Relaxed structures: amorphous Ga41In32Zn27 oxide

A learned potential made each cell by melting and quenching, and DFT then relaxed it at 0 K.

A cell of the glass, with its volume free (Ga17In13O56Zn11), relaxed in r2SCAN+rVV10:
97
Lattice="10.7212 0 0 0 10.7212 0 0 0 10.7212" pbc="T T T"
Ga 0.02 6.54 0.019
O 2.018 6.002 0.165
Ga 5.337 8.145 0.15
In 10.674 1.79 0.328
Ga 8.659 4.521 0.608
O 4.202 0.547 0.731
Ga 6.131 0.508 0.864
O 1.658 2.659 0.989
O 4.067 3.413 1.061
In 1.363 9.45 1.058
O 9.107 2.844 1.22
Zn 8.951 9.732 1.157
O 9.795 5.723 1.28
O 7.012 4.594 1.627
O 10.355 8.317 1.563
O 10.383 0.271 1.688
Ga 3.093 1.733 1.671
Zn 2.995 6.478 1.871
O 5.669 7.937 1.923
O 7.34 10.274 1.971
O 2.403 8.191 2.441
O 6.173 1.905 2.454
O 2.099 0.1 2.655
Zn 7.809 2.921 2.672
In 6.276 6.16 2.77
Zn 4.729 3.733 2.89
O 4.155 5.583 3.002
O 8.214 7.357 3.332
Ga 9.966 8.073 3.333
Ga 0.321 0.387 3.394
O 3.61 2.162 3.485
In 6.666 9.014 3.514
Ga 3.129 9.457 3.568
O 4.846 10.141 3.718
Ga 5.202 1.214 3.857
O 8.756 3.801 4.234
O 6.109 4.388 4.235
O 10.138 9.726 4.249
O 0.5 1.829 4.445
O 1.237 4.409 4.374
Zn 8.753 5.765 4.4
O 10.618 6.843 4.543
O 5.886 7.249 4.623
Zn 2.396 2.842 4.887
Ga 10.443 3.436 4.859
Ga 1.494 6.035 5.161
In 4.661 5.608 5.274
O 3.057 6.962 5.336
O 2.547 9.5 5.293
O 5.893 1.66 5.473
O 7.326 9.614 5.467
Zn 6.973 3.342 5.576
O 3.611 3.982 5.967
Zn 9.15 10.13 6.045
O 8.425 6.293 6.246
Zn 1.687 0.02 6.349
Zn 10.095 7.279 6.549
In 6.761 7.745 6.483
O 2.065 1.86 6.72
O 10.45 3.634 6.743
Ga 3.228 8.31 6.691
In 5.791 0.065 6.766
O 0.944 6.246 6.938
O 4.979 8.898 7
O 10.602 0.441 7.05
O 5.845 5.805 7.143
O 7.604 3.419 7.314
O 9.549 8.799 7.417
Ga 0.415 2.151 7.663
In 3.6 2.905 7.701
O 7.531 0.151 7.911
O 2.249 9.421 7.946
Ga 0.515 4.846 8.007
In 7.956 5.423 8.084
O 3.316 6.861 8.116
O 4.463 1.045 8.158
O 7.301 7.616 8.547
Ga 4.815 5.909 8.642
In 0.135 9.75 8.725
In 7.922 2.041 8.807
O 1.666 3.59 8.758
O 9.98 2.134 9.146
O 4.393 4.149 9.148
Ga 7.683 9.353 9.05
O 10.027 5.616 9.172
In 3.494 10.546 9.496
Ga 2.487 7.424 9.612
O 7.629 4.33 9.795
O 0.774 8.06 9.943
O 9.148 9.943 9.992
O 1.411 0.132 10.159
O 6.144 9.679 10.203
O 6.631 1.847 10.404
O 5.233 6.379 10.361
O 3.499 8.677 10.532
Zn 2.541 4.047 10.583
In 5.789 3.765 10.717

A cell of the glass, with its volume free (Ga18In14O60Zn12), relaxed in r2SCAN+rVV10:
104
Lattice="11.0091 0 0 0 11.0091 0 0 0 11.0091" pbc="T T T"
Zn 10.49 10.393 0.019
O 10.793 1.379 0.096
O 10.499 5.494 0.141
O 2.635 1.045 0.153
Zn 4.505 1.295 0.195
Ga 9.348 4.087 0.405
O 4.901 5.579 0.477
O 1.97 3.921 0.794
O 7.728 4.894 0.763
O 6.343 9.157 0.814
O 7.708 1.855 1.112
In 4.737 7.678 1.105
Zn 1.322 2.074 1.157
Ga 9.471 1.408 1.508
O 2.724 6.967 1.546
O 8.959 7.618 1.533
O 9.574 10.604 1.705
O 10.026 3.157 1.909
Ga 1.946 5.354 1.969
O 4.85 1.277 2.079
Zn 7.67 6.24 2.227
In 7.89 9.476 2.158
Zn 5.019 4.954 2.309
Ga 6.701 1.86 2.727
O 5.866 6.804 2.753
Zn 2.456 8.335 2.846
O 4.283 9.059 2.82
O 0.339 5.633 2.883
O 1.545 1.948 3.075
O 3.202 4.559 3.226
Ga 4.922 10.714 3.217
O 5.695 3.436 3.281
Ga 10.04 4.335 3.329
O 6.775 10.969 3.278
In 10.388 7.457 3.414
In 3.578 2.471 3.479
O 8.609 5.403 3.707
O 0.894 8.803 3.695
O 8.742 8.616 3.883
O 8.018 2.392 3.974
Ga 5.115 7.518 4.365
O 4.029 0.718 4.515
Zn 7.158 4.243 4.486
O 3.242 7.313 4.581
Ga 0.6 1.969 4.662
O 10.834 3.696 4.851
Zn 3.391 5.408 5.013
O 10.202 0.93 5.159
O 5.34 5.815 5.199
O 6.153 8.851 5.191
O 0.128 6.887 5.53
Ga 7.999 8.816 5.489
In 1.86 8.452 5.671
In 8.062 1.373 5.779
O 2.103 2.108 5.772
Ga 0.427 5.089 5.915
O 1.339 10.439 5.941
Ga 2.954 0.35 6.074
O 3.75 9.655 6.203
O 7.2 3.91 6.372
O 2.172 4.847 6.402
O 8.486 10.337 6.432
Ga 5.479 10.021 6.544
O 6.142 0.74 6.639
O 8.21 7.332 6.559
Ga 10.674 10.852 6.589
Zn 5.538 4.807 6.812
Ga 2.568 3.173 7.242
O 4.377 3.366 7.181
Zn 10.003 7.098 7.166
O 9.016 1.984 7.523
O 10.393 4.977 7.457
O 10.43 9.207 7.54
O 2.077 7.945 7.754
O 3.363 0.944 7.873
In 8.522 3.963 7.939
O 0.292 0.812 8.134
In 6.917 7.223 8.131
O 6.001 9.128 8.077
In 5.317 1.85 8.234
O 5.279 5.964 8.433
Zn 8.627 9.828 8.352
Ga 0.686 8.595 8.765
O 1.774 3.181 8.947
In 3.589 7.116 8.866
Ga 9.969 1.608 9.123
O 10.639 7.112 9.092
O 6.967 2.912 9.185
O 7.918 5.666 9.167
In 1.937 0.598 9.345
In 0.431 5.012 9.323
O 2.42 5.644 9.65
O 7.887 8.484 9.617
O 9.751 3.389 9.724
O 8.894 0.16 9.751
O 5.708 0.355 9.916
Ga 6.012 9.48 9.987
O 1.001 9.753 10.113
O 4.568 3.066 10.192
In 6.215 4.609 10.222
O 4.42 8.442 10.188
Zn 7.384 1.311 10.292
Ga 2.997 3.985 10.264
In 9.082 6.968 10.556

A cell of the glass, with its volume free (Ga18In14O60Zn12), relaxed in r2SCAN+rVV10:
104
Lattice="10.8791 0 0 0 10.8791 0 0 0 10.8791" pbc="T T T"
O 9.936 0.3 0.085
O 8.051 9.2 0.206
Ga 0.881 10.315 0.15
Ga 2.504 2.774 0.403
O 8.77 4.712 0.4
In 4.589 10.429 0.417
Ga 7.368 3.486 0.482
O 0.172 8.552 0.451
O 2.646 9.885 0.572
O 1.808 4.571 0.708
Ga 10.625 4.221 0.783
O 8.306 1.91 0.942
O 6.314 0.365 1.05
O 6.607 7.136 1.195
O 3.646 6.28 1.507
Ga 9.961 1.143 1.811
O 0.061 2.695 1.834
Ga 7.66 8.504 1.892
O 6.266 3.628 1.991
O 3.062 2.239 2.068
O 10.84 5.454 2.169
Ga 5.052 7.225 2.187
O 4.73 9.049 2.247
O 0.42 10.584 2.182
Ga 1.894 5.812 2.271
Ga 10.837 8.561 2.31
Zn 2.755 9.008 2.293
Zn 7.057 1.471 2.536
O 9.195 7.642 2.465
O 1.503 7.607 2.768
Zn 1.528 2.933 3.125
Ga 9.46 5.981 3.235
O 7.312 9.645 3.262
O 8.907 0.927 3.352
Zn 4.342 2.553 3.381
Ga 6.444 4.787 3.42
O 5.777 6.517 3.732
Zn 5.409 10.247 3.718
O 2.198 4.695 3.782
O 8.216 4.81 3.881
O 5.785 1.295 3.991
O 2.714 10.05 3.953
Ga 0.982 10.639 4.066
O 10.457 9.339 4.157
O 0.843 1.621 4.443
Ga 8.622 9.861 4.553
O 5.319 3.964 4.652
O 10.177 6.182 4.951
In 9.497 1.949 5.05
Zn 0.903 5.135 5.141
O 3.644 2.29 5.312
O 5.13 9.357 5.367
Zn 10.575 7.975 5.537
O 8.209 8.294 5.502
In 6.132 7.576 5.611
Ga 5.755 2.327 5.679
O 7.686 2.761 5.842
O 10.484 3.599 5.784
In 3.1 9.006 5.778
Ga 2.131 1.498 5.894
O 9.052 0.118 5.969
In 3.857 4.792 6.024
O 1.56 7.658 5.999
In 8.746 4.801 6.093
O 1.363 10.639 6.14
O 4.319 6.834 6.487
O 7.341 6.197 6.732
O 1.945 4.883 6.812
O 5.868 1.356 7.278
O 5.066 3.783 7.439
Ga 8.337 7.775 7.393
O 10.111 8.422 7.507
In 10.482 10.533 7.451
O 1.98 2.036 7.647
O 3.659 9.664 7.707
In 0.497 3.563 7.777
O 10.417 5.532 7.842
In 1.149 6.796 7.811
O 6.66 8.493 7.817
O 10.011 1.707 7.994
In 7.844 2.07 8.007
O 8.162 4.135 8.084
Zn 6.388 5.065 8.14
In 5.72 10.33 8.136
Zn 4.165 7.732 8.386
In 2.551 0.302 8.745
Ga 4.931 2.611 8.947
O 7.636 0.218 9.009
O 0.816 10.121 9.096
O 2.568 6.943 9.235
O 8.522 7.07 9.262
Zn 9.203 5.136 9.379
O 5.338 6.143 9.399
O 4.427 0.861 9.49
O 6.577 2.938 9.779
O 10.78 3.682 9.848
Zn 10.603 1.753 9.873
O 5.108 9.03 9.862
O 3.685 3.503 10.037
In 6.649 7.689 10.01
Zn 9.643 8.254 10.213
In 3.525 5.542 10.402
O 1.596 1.364 10.49
Ga 7.869 0.236 10.828
